Relaxed structures: P63/mmc Ti(0001) on P-6m2 InSe(0001)

7 cells of Ti(0001) on 4 of InSe(0001), with [41-50] along [11-20]; the film is strained by +3.9% and +3.9% in the plane and −2.6% along its normal. The learned potential PET-MAD placed the film on the substrate, for up to three pairs of terminations. DFT then relaxed up to 6 Å on each side of the interface, with the rest of the substrate held and the rest of the film rigid, and the same atoms of each slab alone.

The strained slab of P63/mmc Ti(0001) alone (Ti35), relaxed in r2SCAN+rVV10:
35
Lattice="8.0519 0 0 -4.026 6.9732 0 0 0 22.4" pbc="T T F"
Ti 3.84 0.631 6.816
Ti 6.718 1.627 6.814
Ti 1.54 2.623 6.813
Ti 4.416 3.619 6.814
Ti -0.761 4.615 6.814
Ti 2.114 5.612 6.815
Ti -3.06 6.608 6.813
Ti 5.53 0.287 8.915
Ti 0.355 1.283 8.915
Ti 3.227 2.28 8.915
Ti 6.103 3.275 8.915
Ti 0.926 4.271 8.915
Ti 3.804 5.268 8.914
Ti -1.371 6.263 8.915
Ti 3.812 0.629 11.203
Ti 6.688 1.625 11.203
Ti 1.512 2.622 11.203
Ti 4.388 3.618 11.203
Ti -0.789 4.614 11.203
Ti 2.087 5.61 11.203
Ti -3.089 6.606 11.203
Ti 5.541 0.297 13.498
Ti 0.364 1.293 13.498
Ti 3.24 2.289 13.498
Ti 6.116 3.285 13.498
Ti 0.939 4.281 13.498
Ti 3.815 5.278 13.498
Ti -1.361 6.274 13.498
Ti 3.814 0.623 15.611
Ti 6.69 1.619 15.611
Ti 1.514 2.615 15.611
Ti 4.389 3.611 15.611
Ti -0.787 4.607 15.611
Ti 2.089 5.604 15.611
Ti -3.087 6.6 15.611
